Relaxed point defects in Al2Si2O7 (C2/c)

Each is one defect in a periodic cell, named by the atoms that it adds and removes. Nearby atoms may have rearranged, and its site needn't be the most stable one. Unless it was free, the lattice is the bulk crystal's, which may come from another functional.

One interstitial S atom (Al16O56SSi16), loosely relaxed in r2SCAN:
89
Lattice="-0.0106 -3.828 -8.7464 -6.9103 -7.656 0.0002 -10.3654 3.828 0.0003" pbc="T T T"
S -6.92 -7.666 -8.735
Al -4.727 -7.035 -8.561
Al -1.316 -3.271 -8.571
Al -11.652 -7.084 -8.54
Al -8.232 -3.257 -8.537
O -12.693 -8.272 -7.808
O -9.965 -6.958 -7.807
O -16.906 -6.942 -7.834
O -2.31 -4.477 -7.815
O -9.319 -4.419 -7.842
O -13.433 -3.15 -7.828
O -6.577 -3.144 -7.8
O -9.011 -9.528 -7.596
O -12.403 -5.627 -7.579
O -8.923 -1.767 -7.569
O -5.5 -8.312 -7.515
O -5.367 -5.539 -7.498
Si -9.283 -5.729 -6.935
Si -12.723 -1.969 -6.939
Si -5.843 -1.944 -6.94
Si -16.129 -5.919 -6.827
O -11.243 -2.485 -6.515
O -4.379 -2.475 -6.502
O -14.671 -6.486 -6.444
O -7.785 -6.056 -6.423
Si -13.209 -5.816 -6.152
Si -2.882 -1.97 -6.158
Si -9.758 -1.948 -6.153
Si -6.244 -5.675 -6.097
O -6.686 -9.47 -5.506
O -10.162 -5.58 -5.541
O -3.22 -5.621 -5.535
O -6.704 -1.74 -5.548
O -9.769 -8.262 -5.338
O -12.441 -6.966 -5.277
O -13.301 -4.465 -5.325
O -9.01 -3.131 -5.289
O -2.153 -3.147 -5.275
O -9.806 -0.595 -5.317
O -5.614 -6.918 -5.217
O -6.178 -4.339 -5.238
Al -10.78 -7.082 -4.553
Al -14.295 -3.265 -4.554
Al -7.342 -3.251 -4.554
Al -10.86 0.549 -4.528
Al -6.505 -8.235 -4.172
Al -9.917 -4.393 -4.177
Al -3.066 -4.404 -4.176
Al -6.44 -0.551 -4.199
O -7.671 -7.147 -3.489
O -8.235 -4.567 -3.51
O -4.781 -0.682 -3.453
O -15.202 -4.526 -3.439
O -10.917 -3.193 -3.412
O -4.078 -3.223 -3.394
O -11.771 -0.689 -3.448
O -7.492 0.591 -3.403
O -10.626 -5.865 -3.194
O -14.05 -2.08 -3.188
O -7.159 -2.016 -3.22
O -10.598 1.738 -3.178
Si -7.602 -5.809 -2.631
Si -14.452 -5.707 -2.574
Si -4.054 -1.861 -2.57
Si -11.006 -1.846 -2.578
O -6.061 -5.425 -2.313
O -9.541 -1.188 -2.278
O -12.968 -5.167 -2.214
O -2.556 -1.363 -2.22
Si -8.079 -1.745 -1.895
Si -4.564 -5.753 -1.795
Si -11.488 -5.686 -1.791
Si -1.09 -1.891 -1.784
O -8.477 -5.946 -1.23
O -8.331 -3.183 -1.209
O -11.812 -2.034 -1.151
O -8.376 1.769 -1.157
O -4.84 -1.956 -1.133
O -10.775 -4.505 -0.903
O -3.881 -4.522 -0.928
O -14.9 -3.232 -0.882
O -7.309 -0.718 -0.887
O -0.361 -0.686 -0.927
O -11.51 0.609 -0.917
O -4.629 0.652 -0.913
Al -9.117 -4.449 -0.168
Al -12.562 -0.575 -0.189
Al -5.621 -0.557 -0.156
Al -9.072 3.256 -0.19

One interstitial S atom (Al16O56SSi16, charge +2), loosely relaxed in r2SCAN:
89
Lattice="-0.0106 -3.828 -8.7464 -6.9103 -7.656 0.0002 -10.3654 3.828 0.0003" pbc="T T T"
S -7.273 -7.226 -8.741
Al -11.723 -7.077 -8.576
Al -4.61 -7.042 -8.552
Al -1.319 -3.274 -8.55
Al -8.196 -3.207 -8.471
O -12.742 -8.247 -7.807
O -10.027 -6.979 -7.846
O -16.905 -6.919 -7.834
O -2.346 -4.461 -7.816
O -9.278 -4.407 -7.816
O -13.368 -3.162 -7.791
O -6.519 -3.143 -7.792
O -5.647 -8.247 -7.718
O -8.996 -9.508 -7.58
O -12.346 -5.612 -7.562
O -5.297 -5.561 -7.54
O -8.889 -1.73 -7.537
Si -9.318 -5.76 -7.011
Si -5.826 -1.924 -6.95
O -7.681 -6.321 -6.925
Si -16.163 -5.81 -6.887
Si -12.706 -1.938 -6.914
O -14.681 -6.296 -6.46
O -11.22 -2.406 -6.485
O -4.366 -2.437 -6.497
Si -6.196 -5.783 -6.192
Si -13.18 -5.749 -6.147
Si -2.865 -1.96 -6.139
Si -9.735 -1.891 -6.12
O -6.724 -9.415 -5.552
O -6.682 -1.768 -5.552
O -9.972 -5.627 -5.525
O -3.242 -5.613 -5.532
O -9.721 -8.248 -5.326
O -5.577 -6.998 -5.299
O -6.444 -4.502 -5.325
O -13.167 -4.41 -5.3
O -2.157 -3.152 -5.279
O -9.022 -3.104 -5.266
O -9.749 -0.547 -5.266
O -12.463 -6.928 -5.236
Al -14.259 -3.286 -4.554
Al -7.367 -3.248 -4.557
Al -10.748 -7.085 -4.546
Al -10.873 0.57 -4.54
Al -6.479 -8.255 -4.17
Al -9.904 -4.363 -4.163
Al -3.092 -4.397 -4.186
Al -6.378 -0.584 -4.234
O -15.15 -4.666 -3.525
O -11.809 -0.68 -3.454
O -4.756 -0.67 -3.452
O -7.451 -7.013 -3.432
O -8.247 -4.475 -3.401
O -10.936 -3.188 -3.404
O -4.144 -3.225 -3.444
O -10.594 -5.856 -3.217
O -14.178 -2.061 -3.207
O -7.091 -2.043 -3.232
O -7.572 0.323 -3.177
O -10.601 1.766 -3.19
Si -7.546 -5.696 -2.559
Si -4.06 -1.887 -2.584
Si -11.027 -1.829 -2.597
Si -14.489 -5.789 -2.54
O -12.978 -5.321 -2.274
O -9.579 -1.128 -2.319
O -2.558 -1.407 -2.229
Si -8.009 -1.286 -2.129
O -6.099 -5.14 -2.016
Si -11.478 -5.733 -1.829
Si -4.569 -5.693 -1.755
Si -1.08 -1.885 -1.776
O -8.452 -5.864 -1.176
O -11.811 -2.02 -1.16
O -8.3 -2.908 -1.106
O -4.858 -2.008 -1.145
O -8.41 1.77 -1.134
O -10.841 -4.503 -0.945
O -3.799 -4.508 -0.911
O -14.932 -3.23 -0.938
O -0.38 -0.659 -0.924
O -11.441 0.622 -0.9
O -4.524 0.627 -0.92
O -7.259 -0.633 -0.844
Al -9.249 -4.51 -0.167
Al -15.999 -4.374 -0.174
Al -12.481 -0.556 -0.173
Al -5.555 -0.534 -0.163

One interstitial S atom (Al16O56SSi16, charge +4), loosely relaxed in r2SCAN:
89
Lattice="-0.0106 -3.828 -8.7464 -6.9103 -7.656 0.0002 -10.3654 3.828 0.0003" pbc="T T T"
Al -4.555 -6.907 -8.651
Al -11.729 -7.064 -8.597
Al -1.379 -3.305 -8.618
Al -8.237 -3.211 -8.513
O -9.981 -6.93 -7.936
O -12.7 -8.263 -7.826
O -5.717 -7.994 -7.779
O -16.929 -6.922 -7.849
O -2.363 -4.477 -7.837
O -13.375 -3.148 -7.812
O -6.583 -3.133 -7.83
O -9.131 -9.564 -7.661
S -7.172 -7.918 -7.665
O -9.289 -4.347 -7.744
O -12.372 -5.616 -7.593
O -5.337 -5.505 -7.568
O -8.92 -1.703 -7.585
Si -9.307 -5.743 -7.018
Si -5.866 -1.936 -6.974
Si -12.746 -1.929 -6.914
O -7.65 -6.244 -6.762
O -14.65 -6.435 -6.461
O -4.439 -2.499 -6.47
Si -16.207 -6.667 -6.423
O -11.259 -2.358 -6.426
Si -13.176 -5.765 -6.173
Si -2.943 -1.998 -6.178
Si -9.746 -1.942 -6.195
Si -6.147 -5.651 -6.14
O -3.293 -5.6 -5.55
O -6.743 -1.72 -5.59
O -6.698 -9.485 -5.488
O -9.986 -5.605 -5.542
O -9.738 -0.381 -5.49
O -9.724 -8.257 -5.424
O -13.261 -4.423 -5.355
O -12.421 -6.904 -5.257
O -5.603 -6.943 -5.298
O -6.366 -4.374 -5.273
O -2.193 -3.16 -5.299
O -9.046 -3.009 -5.206
Al -10.695 -7.078 -4.582
Al -14.283 -3.27 -4.571
Al -7.375 -3.196 -4.51
Al -11.004 0.621 -4.445
Al -6.307 -0.568 -4.31
Al -6.525 -8.204 -4.175
Al -9.925 -4.367 -4.162
Al -3.119 -4.418 -4.184
O -7.597 -7.007 -3.526
O -15.208 -4.6 -3.528
O -11.045 -3.234 -3.469
O -11.762 -0.711 -3.499
O -4.722 -0.66 -3.5
O -8.267 -4.414 -3.37
O -4.129 -3.225 -3.433
O -7.622 0.394 -3.266
O -10.579 -5.869 -3.237
O -14.132 -2.063 -3.206
O -7.078 -1.96 -3.225
O -10.638 1.793 -3.16
Si -14.515 -5.698 -2.568
Si -7.586 -5.712 -2.601
Si -11.062 -1.908 -2.614
Si -4.081 -1.876 -2.602
O -12.992 -5.311 -2.36
O -9.542 -1.363 -2.295
Si -8.006 -1.007 -2.319
O -2.598 -1.419 -2.157
O -6.106 -5.272 -2.096
Si -11.501 -5.728 -1.884
Si -4.574 -5.708 -1.774
Si -1.111 -1.888 -1.745
O -8.508 -5.913 -1.229
O -11.862 -2.02 -1.191
O -4.964 -1.967 -1.206
O -8.432 1.765 -1.178
O -10.877 -4.462 -1.032
O -3.856 -4.491 -0.903
O -14.885 -3.245 -0.946
O -7.363 -0.665 -0.887
O -0.39 -0.646 -0.946
O -11.425 0.602 -0.895
O -4.599 0.655 -0.946
Al -16.006 -4.363 -0.254
Al -9.329 -4.565 -0.249
O -7.682 -3.676 -0.245
Al -12.51 -0.564 -0.195
Al -5.636 -0.507 -0.198

One interstitial S atom (Al16O56SSi16, charge -1, atomic moments summing to 0.7 μB), loosely relaxed in r2SCAN:
89
Lattice="-0.0106 -3.828 -8.7464 -6.9103 -7.656 0.0002 -10.3654 3.828 0.0003" pbc="T T T"
S -6.925 -7.665 -8.727
Al -8.178 -10.868 -8.553
Al -11.661 -7.094 -8.534
Al -4.752 -7.118 -8.508
Al -8.249 -3.268 -8.544
O -13.394 -3.086 -7.901
O -12.737 -8.272 -7.809
O -16.84 -6.9 -7.844
O -9.994 -6.949 -7.766
O -9.346 -4.408 -7.823
O -2.244 -4.425 -7.782
O -6.591 -3.16 -7.806
O -8.982 -9.472 -7.606
O -12.463 -5.646 -7.591
O -8.929 -1.772 -7.571
O -5.375 -5.547 -7.489
O -5.034 -8.41 -7.305
Si -12.704 -1.951 -6.964
Si -5.85 -1.953 -6.954
Si -9.304 -5.72 -6.916
Si -16.02 -5.943 -6.783
O -11.244 -2.514 -6.523
O -4.365 -2.45 -6.543
O -7.798 -6.033 -6.413
O -14.652 -6.694 -6.304
Si -9.767 -1.96 -6.156
Si -2.868 -1.944 -6.18
Si -13.242 -5.862 -6.146
Si -6.254 -5.667 -6.095
O -3.22 -5.628 -5.565
O -6.66 -9.474 -5.511
O -10.157 -5.565 -5.508
O -6.683 -1.757 -5.543
O -9.76 -8.256 -5.323
O -12.405 -6.978 -5.273
O -13.306 -4.506 -5.314
O -9.005 -3.126 -5.284
O -2.161 -3.131 -5.287
O -9.854 -0.605 -5.336
O -5.638 -6.899 -5.196
O -6.166 -4.323 -5.248
Al -14.301 -3.281 -4.588
Al -7.337 -3.248 -4.55
Al -10.77 -7.079 -4.53
Al -10.872 0.552 -4.527
Al -6.51 -8.237 -4.178
Al -3.078 -4.407 -4.199
Al -6.43 -0.554 -4.203
Al -9.911 -4.378 -4.141
O -7.68 -7.162 -3.479
O -8.209 -4.588 -3.534
O -11.808 -0.68 -3.456
O -15.207 -4.532 -3.445
O -10.905 -3.154 -3.411
O -4.087 -3.23 -3.405
O -4.775 -0.699 -3.441
O -7.447 0.602 -3.39
O -10.627 -5.858 -3.164
O -14.055 -2.093 -3.221
O -7.187 -2.011 -3.218
O -10.62 1.755 -3.186
Si -7.593 -5.818 -2.633
Si -14.444 -5.698 -2.572
Si -10.972 -1.796 -2.582
Si -4.069 -1.887 -2.548
O -9.559 -0.971 -2.419
O -6.049 -5.448 -2.315
O -12.968 -5.143 -2.203
O -2.572 -1.382 -2.183
Si -8.188 -1.717 -1.943
Si -4.543 -5.764 -1.812
Si -11.507 -5.706 -1.764
Si -1.086 -1.878 -1.775
O -8.794 -3.082 -1.417
O -8.47 -5.939 -1.239
O -8.372 1.77 -1.157
O -11.749 -2.012 -1.137
O -4.869 -2.016 -1.122
O -3.851 -4.536 -0.962
O -14.868 -3.248 -0.906
O -7.371 -0.759 -0.882
O -0.346 -0.67 -0.922
O -11.472 0.612 -0.92
O -4.691 0.596 -0.946
O -10.816 -4.569 -0.829
Al -15.963 -4.39 -0.184
Al -9.093 -4.369 -0.218
Al -12.55 -0.563 -0.193
Al -5.668 -0.618 -0.175

One interstitial S atom (Al16O56SSi16, charge +1, atomic moments summing to 0.7 μB), relaxed in r2SCAN:
89
Lattice="-0.0106 -3.828 -8.7464 -6.9103 -7.656 0.0002 -10.3654 3.828 0.0003" pbc="T T T"
S -6.927 -7.661 -8.736
Al -4.646 -7.006 -8.556
Al -1.327 -3.286 -8.565
Al -11.688 -7.085 -8.547
Al -8.227 -3.253 -8.529
O -12.714 -8.274 -7.805
O -9.99 -6.977 -7.822
O -16.912 -6.94 -7.844
O -2.326 -4.482 -7.812
O -9.305 -4.431 -7.837
O -13.399 -3.161 -7.797
O -6.567 -3.155 -7.796
O -9.014 -9.524 -7.593
O -5.577 -8.314 -7.622
O -12.375 -5.62 -7.57
O -8.915 -1.764 -7.568
O -5.373 -5.571 -7.525
Si -9.286 -5.756 -6.959
Si -12.709 -1.96 -6.913
Si -5.846 -1.946 -6.939
Si -16.144 -5.923 -6.833
O -7.752 -6.19 -6.587
O -14.664 -6.414 -6.472
O -11.23 -2.464 -6.494
O -4.381 -2.476 -6.499
Si -13.188 -5.795 -6.145
Si -6.253 -5.721 -6.124
Si -2.884 -1.974 -6.148
Si -9.743 -1.93 -6.146
O -6.697 -9.45 -5.525
O -10.101 -5.601 -5.537
O -3.225 -5.619 -5.525
O -6.698 -1.754 -5.538
O -9.757 -8.268 -5.328
O -12.441 -6.963 -5.276
O -5.596 -6.959 -5.268
O -13.263 -4.451 -5.308
O -2.15 -3.153 -5.275
O -9.015 -3.122 -5.278
O -9.779 -0.564 -5.325
O -6.266 -4.403 -5.249
Al -10.776 -7.088 -4.553
Al -7.354 -3.246 -4.552
Al -14.288 -3.27 -4.548
Al -10.86 0.55 -4.529
Al -6.493 -8.239 -4.175
Al -9.925 -4.388 -4.18
Al -3.071 -4.398 -4.174
Al -6.44 -0.552 -4.198
O -7.584 -7.082 -3.479
O -8.252 -4.526 -3.459
O -11.771 -0.694 -3.451
O -4.785 -0.677 -3.452
O -15.197 -4.535 -3.449
O -10.952 -3.207 -3.422
O -4.09 -3.218 -3.4
O -7.522 0.563 -3.403
O -10.621 -5.867 -3.203
O -14.109 -2.058 -3.191
O -7.148 -2.035 -3.202
O -10.603 1.752 -3.189
Si -7.594 -5.764 -2.604
Si -14.468 -5.727 -2.582
Si -11.025 -1.864 -2.584
Si -4.052 -1.856 -2.579
O -9.548 -1.248 -2.254
O -12.981 -5.193 -2.234
O -2.553 -1.357 -2.229
O -6.093 -5.299 -2.144
Si -8.067 -1.737 -1.893
Si -11.503 -5.698 -1.814
Si -4.559 -5.731 -1.77
Si -1.089 -1.886 -1.789
O -8.473 -5.917 -1.203
O -11.837 -2.039 -1.158
O -8.385 1.762 -1.16
O -8.264 -3.174 -1.104
O -4.833 -1.962 -1.135
O -10.812 -4.496 -0.931
O -3.856 -4.509 -0.907
O -14.906 -3.227 -0.89
O -7.299 -0.719 -0.883
O -0.368 -0.676 -0.932
O -11.495 0.614 -0.921
O -4.61 0.653 -0.916
Al -9.2 -4.48 -0.173
Al -12.524 -0.573 -0.18
Al -5.608 -0.545 -0.162
Al -9.073 3.25 -0.198

One interstitial S atom (Al16O56SSi16, charge +3, atomic moments summing to 0.8 μB), loosely relaxed in r2SCAN:
89
Lattice="-0.0106 -3.828 -8.7464 -6.9103 -7.656 0.0002 -10.3654 3.828 0.0003" pbc="T T T"
Al -4.56 -6.965 -8.661
Al -11.701 -7.08 -8.582
Al -1.362 -3.278 -8.597
Al -8.269 -3.233 -8.51
O -5.544 -8.296 -7.987
O -12.715 -8.289 -7.862
O -9.989 -6.896 -7.891
O -16.927 -6.997 -7.829
O -2.362 -4.464 -7.848
O -9.461 -4.292 -7.827
O -6.609 -3.175 -7.8
O -13.359 -3.143 -7.843
S -6.989 -7.965 -7.677
O -9.1 -9.539 -7.625
O -12.411 -5.634 -7.612
O -5.436 -5.602 -7.576
O -8.905 -1.709 -7.582
Si -9.371 -5.642 -6.985
Si -5.869 -1.953 -6.988
Si -12.747 -1.925 -6.936
O -7.837 -5.873 -6.511
O -4.426 -2.473 -6.492
Si -16.206 -6.695 -6.42
O -14.643 -6.516 -6.435
O -11.262 -2.349 -6.428
Si -13.197 -5.781 -6.185
Si -9.739 -1.962 -6.199
Si -2.936 -1.968 -6.164
Si -6.269 -5.643 -6.126
O -3.302 -5.603 -5.581
O -10.183 -5.538 -5.552
O -6.735 -1.731 -5.599
O -6.688 -9.518 -5.482
O -9.738 -0.411 -5.472
O -9.744 -8.241 -5.379
O -13.32 -4.428 -5.391
O -5.666 -6.964 -5.322
O -2.198 -3.155 -5.302
O -12.447 -6.908 -5.249
O -6.175 -4.355 -5.203
O -9.018 -3.042 -5.231
Al -10.733 -7.052 -4.574
Al -14.337 -3.26 -4.621
Al -7.326 -3.237 -4.531
Al -11.01 0.601 -4.447
Al -6.319 -0.579 -4.314
Al -6.537 -8.211 -4.187
Al -9.919 -4.382 -4.159
Al -3.147 -4.418 -4.211
O -7.571 -7.025 -3.465
O -15.208 -4.609 -3.535
O -11.018 -3.242 -3.459
O -11.784 -0.733 -3.515
O -4.748 -0.65 -3.482
O -8.247 -4.443 -3.405
O -4.104 -3.196 -3.443
O -7.596 0.402 -3.251
O -10.556 -5.886 -3.194
O -14.148 -2.074 -3.245
O -7.097 -1.969 -3.242
O -10.658 1.791 -3.173
Si -14.485 -5.681 -2.563
Si -7.561 -5.705 -2.58
Si -11.06 -1.907 -2.621
Si -4.077 -1.86 -2.596
O -12.961 -5.286 -2.343
O -9.549 -1.323 -2.336
Si -8.006 -1.007 -2.326
O -2.603 -1.371 -2.154
O -6.078 -5.234 -2.118
Si -11.473 -5.729 -1.837
Si -4.555 -5.695 -1.795
Si -1.121 -1.865 -1.756
O -8.46 -5.876 -1.194
O -11.823 -2.038 -1.185
O -4.954 -1.982 -1.2
O -8.408 1.77 -1.174
O -10.81 -4.48 -0.983
O -3.769 -4.475 -1
O -14.897 -3.231 -0.96
O -7.389 -0.68 -0.881
O -0.385 -0.644 -0.945
O -11.431 0.611 -0.936
O -4.65 0.643 -0.914
Al -15.998 -4.367 -0.256
Al -9.235 -4.487 -0.179
O -7.624 -3.596 -0.216
Al -12.483 -0.567 -0.215
Al -5.665 -0.559 -0.179

One interstitial F atom (Al16FO56Si16, charge -1), loosely relaxed in r2SCAN:
89
Lattice="-0.0106 -3.828 -8.7464 -6.9103 -7.656 0.0002 -10.3654 3.828 0.0003" pbc="T T T"
F -7.148 -7.638 -8.645
Al -11.594 -7.117 -8.553
Al -8.172 -10.851 -8.526
Al -4.854 -7.157 -8.532
Al -8.239 -3.26 -8.539
O -13.459 -3.071 -7.92
O -12.728 -8.252 -7.831
O -16.842 -6.93 -7.83
O -9.951 -6.94 -7.762
O -9.3 -4.398 -7.769
O -2.284 -4.394 -7.782
O -6.559 -3.152 -7.836
O -8.867 -9.41 -7.561
O -12.432 -5.643 -7.591
O -5.505 -5.649 -7.567
O -8.929 -1.775 -7.574
O -5.173 -8.427 -7.418
Si -12.737 -1.942 -6.993
Si -5.816 -1.94 -6.984
Si -9.301 -5.722 -6.886
Si -16.039 -5.941 -6.789
O -11.268 -2.508 -6.569
O -4.317 -2.408 -6.586
O -7.817 -6.156 -6.418
O -14.647 -6.658 -6.32
Si -13.222 -5.862 -6.157
Si -9.79 -1.97 -6.171
Si -2.824 -1.911 -6.178
Si -6.292 -5.734 -6.116
O -3.242 -5.621 -5.584
O -6.649 -1.766 -5.566
O -6.633 -9.491 -5.475
O -10.157 -5.561 -5.484
O -9.736 -8.246 -5.283
O -12.395 -6.978 -5.273
O -13.301 -4.496 -5.344
O -6.206 -4.363 -5.313
O -9.018 -3.122 -5.285
O -2.154 -3.121 -5.283
O -9.877 -0.619 -5.346
O -5.627 -6.931 -5.211
Al -14.293 -3.284 -4.6
Al -7.334 -3.246 -4.586
Al -10.768 -7.081 -4.504
Al -10.869 0.542 -4.508
Al -3.082 -4.402 -4.222
Al -6.428 -0.555 -4.216
Al -6.485 -8.253 -4.145
Al -9.903 -4.376 -4.115
O -8.191 -4.574 -3.538
O -7.57 -7.117 -3.401
O -15.169 -4.541 -3.44
O -10.93 -3.159 -3.426
O -4.125 -3.244 -3.448
O -11.828 -0.684 -3.449
O -4.783 -0.711 -3.436
O -7.417 0.611 -3.383
O -7.202 -1.999 -3.255
O -14.082 -2.089 -3.238
O -10.655 1.765 -3.168
O -10.587 -5.875 -3.133
Si -14.402 -5.695 -2.551
Si -7.535 -5.748 -2.597
Si -4.119 -1.929 -2.553
Si -10.973 -1.804 -2.588
O -9.57 -0.947 -2.473
O -6.035 -5.263 -2.224
O -12.922 -5.168 -2.149
O -2.628 -1.448 -2.125
Si -8.206 -1.703 -1.977
Si -4.542 -5.745 -1.821
Si -11.446 -5.727 -1.714
Si -1.114 -1.895 -1.747
O -8.822 -3.044 -1.441
O -8.349 -5.851 -1.173
O -5.006 -2.108 -1.169
O -8.366 1.776 -1.155
O -11.743 -2.025 -1.14
O -3.849 -4.53 -0.967
O -4.652 0.535 -0.95
O -14.919 -3.245 -0.947
O -7.398 -0.75 -0.899
O -0.382 -0.681 -0.901
O -11.458 0.597 -0.887
O -10.725 -4.612 -0.783
Al -8.873 -4.271 -0.181
Al -12.564 -0.564 -0.18
Al -5.703 -0.638 -0.208
Al -9.073 3.262 -0.19

One interstitial F atom (Al16FO56Si16, charge +1), loosely relaxed in r2SCAN:
89
Lattice="-0.0106 -3.828 -8.7464 -6.9103 -7.656 0.0002 -10.3654 3.828 0.0003" pbc="T T T"
Al -11.587 -7.077 -8.563
Al -4.942 -7.099 -8.614
Al -1.314 -3.281 -8.567
Al -8.171 -3.235 -8.525
O -16.878 -6.947 -7.872
O -9.886 -6.927 -7.863
O -12.62 -8.259 -7.823
O -9.216 -4.398 -7.783
O -2.373 -4.449 -7.832
O -13.546 -3.146 -7.841
O -6.507 -3.126 -7.815
O -8.891 -9.481 -7.555
O -12.355 -5.612 -7.579
O -8.898 -1.759 -7.586
O -5.466 -5.631 -7.547
F -5.463 -8.453 -7.429
Si -12.785 -1.963 -6.978
Si -5.781 -1.926 -6.952
Si -9.241 -5.734 -6.923
Si -16.124 -6.137 -6.705
O -11.269 -2.424 -6.562
O -4.317 -2.459 -6.511
O -14.601 -6.516 -6.446
O -7.776 -6.215 -6.448
Si -13.145 -5.811 -6.151
Si -9.776 -1.912 -6.197
Si -6.275 -5.731 -6.103
Si -2.825 -1.953 -6.144
O -6.666 -1.732 -5.572
O -6.66 -9.454 -5.469
O -10.125 -5.574 -5.54
O -3.234 -5.615 -5.544
O -9.776 -0.467 -5.46
O -9.714 -8.249 -5.324
O -12.388 -6.957 -5.27
O -13.275 -4.463 -5.335
O -6.252 -4.369 -5.289
O -2.124 -3.147 -5.258
O -9.05 -3.05 -5.258
O -5.589 -6.947 -5.231
Al -14.269 -3.269 -4.559
Al -7.352 -3.223 -4.59
Al -10.732 -7.088 -4.53
Al -10.854 0.559 -4.499
Al -9.929 -4.382 -4.18
Al -3.03 -4.414 -4.181
Al -6.397 -0.54 -4.22
Al -6.477 -8.223 -4.128
O -7.611 -7.095 -3.451
O -8.248 -4.507 -3.485
O -11.694 -0.723 -3.464
O -4.755 -0.693 -3.456
O -15.157 -4.541 -3.438
O -11.018 -3.25 -3.441
O -4.047 -3.25 -3.385
O -7.484 0.572 -3.412
O -10.56 -5.881 -3.18
O -14.04 -2.073 -3.19
O -7.112 -2.01 -3.246
O -10.61 1.747 -3.152
Si -14.405 -5.723 -2.57
Si -7.573 -5.742 -2.617
Si -11.028 -1.927 -2.568
Si -4.068 -1.887 -2.567
O -6.055 -5.3 -2.275
O -12.911 -5.226 -2.179
O -9.503 -1.459 -2.18
O -2.586 -1.373 -2.173
Si -7.955 -1.738 -1.891
Si -4.578 -5.762 -1.815
Si -11.405 -5.698 -1.767
Si -1.12 -1.911 -1.76
O -8.371 -5.88 -1.172
O -11.877 -2.056 -1.167
O -4.94 -2.01 -1.171
O -8.362 1.749 -1.171
O -7.976 -3.23 -1.122
O -3.975 -4.556 -0.865
O -10.657 -4.489 -0.921
O -14.926 -3.266 -0.949
O -7.263 -0.681 -0.893
O -0.386 -0.714 -0.903
O -11.546 0.575 -0.912
O -4.523 0.633 -0.887
Al -12.633 -0.571 -0.173
Al -5.569 -0.545 -0.152
Al -9.075 3.227 -0.236
Al -8.971 -4.42 -0.126
O -6.994 -3.707 -0.062

One interstitial F atom (Al16FO56Si16, charge +3), loosely relaxed in r2SCAN:
89
Lattice="-0.0106 -3.828 -8.7464 -6.9103 -7.656 0.0002 -10.3654 3.828 0.0003" pbc="T T T"
Al -11.68 -7.078 -8.574
Al -4.712 -7.039 -8.59
Al -1.3 -3.286 -8.541
Al -8.198 -3.246 -8.459
O -16.852 -6.919 -7.863
O -9.96 -6.949 -7.892
O -12.71 -8.268 -7.845
O -9.252 -4.415 -7.757
O -2.351 -4.436 -7.799
O -6.515 -3.178 -7.801
O -13.44 -3.135 -7.824
O -5.497 -5.697 -7.583
O -12.365 -5.625 -7.573
O -8.867 -9.463 -7.542
O -8.89 -1.752 -7.545
F -5.41 -8.401 -7.449
Si -5.789 -1.951 -6.992
Si -9.261 -5.775 -6.946
Si -12.734 -1.939 -6.932
Si -16.113 -6.059 -6.723
O -7.778 -6.341 -6.593
O -4.308 -2.426 -6.562
O -11.242 -2.413 -6.504
O -14.617 -6.469 -6.376
Si -13.145 -5.778 -6.139
Si -6.315 -5.804 -6.136
Si -9.752 -1.91 -6.14
Si -2.826 -1.945 -6.139
O -6.638 -1.784 -5.587
O -6.708 -9.449 -5.511
O -10.079 -5.596 -5.523
O -3.254 -5.606 -5.542
O -9.757 -0.498 -5.359
O -9.704 -8.244 -5.314
O -5.595 -7 -5.265
O -6.354 -4.467 -5.283
O -13.223 -4.424 -5.337
O -2.151 -3.146 -5.26
O -12.415 -6.93 -5.226
O -9.03 -3.074 -5.232
Al -14.275 -3.268 -4.589
Al -7.35 -3.238 -4.568
Al -10.713 -7.074 -4.532
Al -10.887 0.554 -4.507
Al -6.315 -0.601 -4.301
Al -6.477 -8.254 -4.161
Al -9.933 -4.363 -4.171
Al -3.081 -4.393 -4.194
O -15.148 -4.633 -3.506
O -11.767 -0.705 -3.458
O -4.742 -0.674 -3.454
O -7.49 -7.038 -3.428
O -8.261 -4.451 -3.371
O -11.009 -3.229 -3.417
O -4.105 -3.236 -3.396
O -10.542 -5.881 -3.18
O -14.161 -2.059 -3.21
O -7.112 -1.991 -3.248
O -7.58 0.378 -3.23
O -10.595 1.755 -3.167
Si -7.631 -5.728 -2.571
Si -11.043 -1.886 -2.584
Si -4.046 -1.876 -2.573
Si -14.461 -5.72 -2.525
O -12.939 -5.32 -2.282
Si -7.985 -1.024 -2.296
O -2.553 -1.38 -2.205
O -9.531 -1.341 -2.229
O -6.111 -5.206 -2.086
Si -11.441 -5.746 -1.806
Si -4.543 -5.746 -1.768
Si -1.088 -1.895 -1.761
O -8.455 -5.896 -1.16
O -11.866 -2.036 -1.168
O -4.882 -1.998 -1.16
O -8.389 1.741 -1.139
O -14.929 -3.286 -0.977
O -3.901 -4.553 -0.851
O -10.778 -4.502 -0.946
O -7.308 -0.66 -0.889
O -0.371 -0.683 -0.9
O -11.476 0.595 -0.91
O -4.559 0.615 -0.898
O -7.772 -3.367 -0.724
O -6.691 -4.031 -0.506
Al -12.531 -0.559 -0.161
Al -5.602 -0.573 -0.169
Al -9.075 3.233 -0.188
Al -9.202 -4.51 -0.121
